Relaxed structures: P-3m1 Li2CeP2(0001) on R-3c Al2O3(0001)

4 cells of Li2CeP2(0001) on 3 of Al2O3(0001), with [2-1-10] along [10-10]; the film is strained by −0.6% and −0.6% in the plane and +0.4% along its normal. The learned potential PET-MAD placed the film on the substrate, for up to three pairs of terminations. DFT then relaxed up to 6 Å on each side of the interface, with the rest of the substrate held and the rest of the film rigid, and the same atoms of each slab alone.

The interface (48 Al, 16 Ce, 32 Li, 72 O and 32 P atoms), relaxed in r2SCAN+rVV10:
200
Lattice="0 8.2256 0 -7.1236 -4.1128 0 0 0 56" pbc="T T F"
Al -2.374 -1.37 6.963
Al -4.748 2.742 6.963
Al 0.001 2.742 6.963
O -6.32 -2.845 7.155
O -4.053 -1.332 7.155
O -6.249 0.062 7.155
O -1.5 0.062 7.155
O -3.945 1.268 7.155
O -6.427 2.781 7.155
O -1.678 2.781 7.155
O -3.874 4.175 7.155
O -1.571 5.381 7.155
Al -2.374 1.37 8.038
Al -4.749 5.483 8.038
Al 0 5.483 8.038
Al -4.749 0 8.301
Al 0 0 8.301
Al -2.374 4.112 8.301
O -5.489 -1.463 9.301
O -3.112 0.089 9.302
O -5.646 1.371 9.303
O -0.896 1.371 9.303
O -3.115 2.649 9.301
O -5.486 4.202 9.302
O -0.737 4.202 9.302
O -3.271 5.484 9.303
O -0.74 6.762 9.301
Al -4.749 2.741 10.177
Al 0 2.741 10.177
Al -2.374 6.854 10.177
Al -4.749 -2.742 10.634
Al -2.375 1.371 10.634
Al 0 5.484 10.634
O -6.396 -2.631 11.479
O -3.829 -1.371 11.479
O -6.396 -0.111 11.479
O -1.647 -0.111 11.479
O -4.022 1.482 11.479
O -6.203 2.742 11.479
O -1.454 2.742 11.479
O -4.022 4.001 11.479
O -1.647 5.595 11.479
Al -4.749 0 12.317
Al 0 0 12.317
Al -2.374 4.113 12.317
Al -2.374 -1.371 12.8
Al -4.749 2.742 12.8
Al 0 2.742 12.8
O -5.476 -1.259 13.638
O -3.295 0 13.638
O -5.476 1.26 13.638
O -0.727 1.259 13.638
O -3.102 2.853 13.638
O -5.669 4.113 13.638
O -0.92 4.113 13.638
O -3.102 5.372 13.638
O -0.727 6.966 13.638
Al -4.749 -2.742 14.476
Al -2.374 1.371 14.476
Al 0 5.484 14.476
Al -4.749 0 14.959
Al 0 0 14.959
Al -2.374 4.113 14.959
O -6.203 -2.742 15.797
O -4.022 -1.482 15.797
O -6.396 0.111 15.797
O -1.647 0.111 15.797
O -3.829 1.371 15.797
O -6.396 2.63 15.797
O -1.647 2.631 15.797
O -4.022 4.224 15.797
O -1.454 5.484 15.797
Al -2.374 -1.371 16.635
Al -4.749 2.742 16.635
Al 0 2.742 16.635
Al -4.749 -2.742 17.117
Al -2.374 1.371 17.117
Al 0 5.484 17.117
O -5.669 -1.371 17.955
O -3.102 -0.111 17.955
O -5.476 1.482 17.955
O -0.727 1.482 17.955
O -3.295 2.742 17.955
O -5.476 4.001 17.955
O -0.727 4.001 17.955
O -3.102 5.595 17.955
O -0.92 6.855 17.955
Al -4.749 0 18.783
Al 0 0 18.812
Al -2.374 4.113 18.774
Al -7.119 -1.371 19.278
Al -2.376 -1.367 19.278
Al -4.752 2.738 19.278
O -6.38 -2.849 20.148
O -4.031 -1.269 20.128
O -6.207 0.012 20.128
O -1.466 0.012 20.148
O -4.009 1.257 20.128
O -6.401 2.837 20.148
O -1.641 2.839 20.09
O -3.844 4.114 20.09
O -1.639 5.385 20.09
Al -2.357 1.387 21.032
Al -4.743 5.46 21.032
Al -0.023 5.491 21.032
Al -4.749 0 21.376
Al -2.374 4.113 21.356
Al 0 0 21.474
O -3.047 2.669 22.206
O -0.788 4.252 22.207
O -3.288 5.417 22.206
O -0.832 1.395 22.314
O -5.499 4.135 22.314
O -0.793 6.807 22.313
O -5.461 -1.405 22.356
O -3.176 0.086 22.355
O -5.61 1.318 22.356
Al -4.645 2.698 22.897
Al -0.014 2.853 22.897
Al -2.464 6.787 22.896
Li -2.219 1.348 23.555
Li -4.848 5.36 23.557
Li -0.058 5.631 23.558
Li -4.749 0 24.028
P -3.346 -1.896 25.161
P -7.092 -0.27 25.162
P -3.809 2.16 25.162
P -7.121 4.11 25.349
Ce -2.375 4.111 26.673
Ce -5.888 -2.118 26.791
Ce -2.346 0.068 26.79
Ce -6.01 2.041 26.792
P -4.748 -0.002 28.32
P -1.175 2.107 28.308
P -4.709 4.073 28.308
P -1.238 6.15 28.308
Li -3.562 2.052 29.292
Li 0 4.108 29.292
Li -3.562 6.165 29.292
Li 0 8.221 29.292
Li -4.749 -0.002 30.895
Li -1.187 2.054 30.895
Li -4.749 4.111 30.895
Li -1.187 6.167 30.895
P -3.562 2.054 31.873
P 0 4.11 31.873
P -3.562 6.166 31.873
P 0 8.223 31.873
Ce -5.937 -2.06 33.423
Ce -2.375 -0.004 33.423
Ce -5.937 2.052 33.423
Ce -2.375 4.109 33.423
P -4.749 -0.005 34.972
P -1.187 2.051 34.972
P -4.749 4.108 34.972
P -1.187 6.164 34.972
Li -3.562 2.052 35.95
Li 0 4.108 35.95
Li -3.562 6.165 35.95
Li 0 8.221 35.95
Li -4.749 -0.002 37.553
Li -1.187 2.054 37.553
Li -4.749 4.111 37.553
Li -1.187 6.167 37.553
P -3.562 2.054 38.531
P 0 4.11 38.531
P -3.562 6.166 38.531
P 0 8.223 38.531
Ce -5.937 -2.06 40.081
Ce -2.375 -0.004 40.081
Ce -5.937 2.052 40.081
Ce -2.375 4.109 40.081
P -4.749 -0.005 41.63
P -1.187 2.051 41.63
P -4.749 4.108 41.63
P -1.187 6.164 41.63
Li -3.562 2.052 42.608
Li 0 4.108 42.608
Li -3.562 6.165 42.608
Li 0 8.221 42.608
Li -4.749 -0.002 44.211
Li -1.187 2.054 44.211
Li -4.749 4.111 44.211
Li -1.187 6.167 44.211
P -7.122 -0.004 45.163
P -3.56 2.053 45.163
P -7.122 4.109 45.163
P -3.56 6.166 45.163
Ce -5.931 -2.06 46.7
Ce -2.369 -0.003 46.7
Ce -5.931 2.053 46.7
Ce -2.369 4.11 46.7
P -4.745 -0.005 48.258
P -1.183 2.052 48.258
P -4.745 4.108 48.258
P -1.183 6.165 48.258
Li -7.121 -0.006 49.119
Li -3.559 2.051 49.119
Li -7.121 4.107 49.119
Li -3.559 6.164 49.119

The strained slab of P-3m1 Li2CeP2(0001) alone (16 Ce, 32 Li and 32 P atoms), relaxed in r2SCAN+rVV10:
80
Lattice="0 8.2256 0 -7.1236 -4.1128 0 0 0 38.4" pbc="T T F"
Li -4.747 -0.01 6.834
Li -1.185 2.047 6.834
Li -4.747 4.103 6.834
Li -1.185 6.16 6.834
P -7.12 -0.011 7.694
P -3.558 2.046 7.694
P -7.12 4.102 7.694
P -3.558 6.159 7.694
Ce -5.932 -2.068 9.251
Ce -2.37 -0.012 9.251
Ce -5.932 2.045 9.251
Ce -2.37 4.101 9.251
P -4.745 -0.013 10.789
P -1.183 2.044 10.789
P -4.745 4.1 10.789
P -1.183 6.157 10.789
Li -7.12 -0.014 11.74
Li -3.558 2.042 11.74
Li -7.12 4.098 11.74
Li -3.558 6.155 11.74
Li -4.745 -0.012 13.342
Li -1.183 2.044 13.342
Li -4.745 4.101 13.342
Li -1.183 6.157 13.342
P -7.12 -0.013 14.32
P -3.558 2.044 14.32
P -7.12 4.1 14.32
P -3.558 6.157 14.32
Ce -5.933 -2.07 15.871
Ce -2.371 -0.014 15.871
Ce -5.933 2.043 15.871
Ce -2.371 4.099 15.871
P -4.745 -0.015 17.42
P -1.183 2.042 17.42
P -4.745 4.098 17.42
P -1.183 6.154 17.42
Li -7.12 -0.014 18.398
Li -3.558 2.042 18.398
Li -7.12 4.098 18.398
Li -3.558 6.155 18.398
Li -4.745 -0.012 20
Li -1.183 2.044 20
Li -4.745 4.101 20
Li -1.183 6.157 20
P -7.12 -0.013 20.978
P -3.558 2.044 20.978
P -7.12 4.1 20.978
P -3.558 6.157 20.978
Ce -5.933 -2.07 22.529
Ce -2.371 -0.014 22.529
Ce -5.933 2.043 22.529
Ce -2.371 4.099 22.529
P -4.745 -0.015 24.078
P -1.183 2.042 24.078
P -4.745 4.098 24.078
P -1.183 6.154 24.078
Li -7.12 -0.014 25.056
Li -3.558 2.042 25.056
Li -7.12 4.098 25.056
Li -3.558 6.155 25.056
Li -4.745 -0.012 26.658
Li -1.183 2.044 26.658
Li -4.745 4.101 26.658
Li -1.183 6.157 26.658
P -7.118 -0.013 27.61
P -3.556 2.043 27.61
P -7.118 4.099 27.61
P -3.556 6.156 27.61
Ce -5.927 -2.069 29.147
Ce -2.365 -0.013 29.147
Ce -5.927 2.043 29.147
Ce -2.365 4.1 29.147
P -4.741 -0.014 30.706
P -1.179 2.042 30.706
P -4.741 4.098 30.706
P -1.179 6.155 30.706
Li -7.117 -0.015 31.566
Li -3.555 2.041 31.566
Li -7.117 4.098 31.566
Li -3.555 6.154 31.566
